Relaxed structures from a DFT study of gaseous SeH(NMe2); name: (dimethylamido)hydridoselenium

They can include metastable forms and fragments. An ion may have rearranged or come apart. Learned potentials proposed many of the starting structures.

The neutral form of SeH(NMe2) (2 C, 7 H, 1 N and 1 Se atoms, singlet), relaxed in ωB97X-D3(BJ):
11
pbc="F F F"
Se -0.767 -1.923 -0.245
H -0.122 -1.761 -1.57
C 1.098 -0.1 0.654
N -0.333 -0.291 0.467
C -0.95 0.828 -0.23
H 1.512 -0.938 1.214
H 1.262 0.82 1.222
H 1.639 -0.016 -0.303
H -0.539 0.971 -1.242
H -2.025 0.665 -0.311
H -0.775 1.744 0.343

The cation of SeH(NMe2) (2 C, 7 H, 1 N and 1 Se atoms, charge +1, doublet), relaxed in ωB97X-D3(BJ):
11
pbc="F F F"
Se -1.114 -1.715 -0.463
H 0.045 -2.596 -0.276
C 1.171 -0.162 0.297
N -0.225 -0.217 -0.118
C -0.974 1.036 -0.157
H 1.215 0.046 1.371
H 1.661 0.65 -0.244
H 1.676 -1.101 0.083
H -0.508 1.701 -0.888
H -2.012 0.856 -0.436
H -0.936 1.503 0.831

The anion of SeH(NMe2) (2 C, 7 H, 1 N and 1 Se atoms, charge -1, doublet), relaxed in ωB97X-D3(BJ):
11
pbc="F F F"
Se -0.828 -2.744 -1.019
H -0.514 -1.875 -2.162
C 1.277 0.181 0.467
N 0.232 0.885 1.155
C -0.966 0.903 0.363
H 2.195 0.177 1.061
H 1.486 0.638 -0.515
H 0.959 -0.854 0.248
H -1.293 -0.13 0.145
H -1.76 1.45 0.878
H -0.788 1.368 -0.62
